Tetragonal Mg2YCAs from first principles

This crystal was modelled from Mg2YCP (P4mm; itself a randomly generated crystal) by replacing P by As.

The geometry is from r2SCAN (VASP, 520 eV cutoff) under symmetry constraints. Values from PBEsol (VASP) and the machine-learned potential PET-OMAD-S follow a separate relaxation.

Computing times, on virtual CPUs of a shared Intel Xeon server
Method | k-points | One run
r2SCAN (VASP) | 9×9×7 | not given
r2SCAN (GPAW) | 9×9×7 | 3.1 min on 2 CPUs
PBEsol (VASP) | 9×9×7 | not given
SCAN (GPAW) | 9×9×7 | 2.7 min on 2 CPUs
PET-OMAD-S | n/a | under 1 s on 1 CPU
One run is the wall time to compute the 5-atom cell from scratch, at fixed geometry with those k-points, plus any analysis of its bands, orbitals and charges, which differs between methods.

A machine-learned potential finds that this structure, once disturbed, distorts and gains at least 21 meV per atom. The formation energy's elemental references include diamond-cubic C. The density of states is a broadened average over interpolated bands, and can be 20% or more from the value at the Fermi level itself.

data_Mg2YCAs
_symmetry_space_group_name_H-M 'P4mm'
_symmetry_Int_Tables_number 99
_cell_length_a 4.215
_cell_length_b 4.215
_cell_length_c 5.264
_cell_angle_alpha 90
_cell_angle_beta 90
_cell_angle_gamma 90
loop_
_atom_site_label
_atom_site_fract_x
_atom_site_fract_y
_atom_site_fract_z
C1 0.5 0.5 0.5444
Mg1 0 0.5 0.4712
As1 0 0 0.0949
Y1 0.5 0.5 0.9835

At 0 K, PBEsol finds no imaginary vibration at the zone centre, though PET-OMAD-S finds it unstable, with imaginary vibration in a supercell of 40 atoms (down to 97i cm⁻¹).

Property | r2SCAN | PBEsol | PET-OMAD-S
Formation energy (eV/atom) | −0.645 | −0.488 | −0.485
Volume per atom (Å³) | 18.70 | 17.97 | 18.13
Bulk modulus (GPa) | n/a | 79 | 75
Density of states at E_F (states/eV per atom) | 0.06 | 0.10 | n/a
Shear modulus (GPa) | n/a | 59 | 52
Debye temperature from elasticity (K) | n/a | 474 | 447
Highest phonon at Γ (cm⁻¹) | n/a | 625 | 624

It has no band gap in r2SCAN, and the states at the Fermi level are mainly C p and Y d.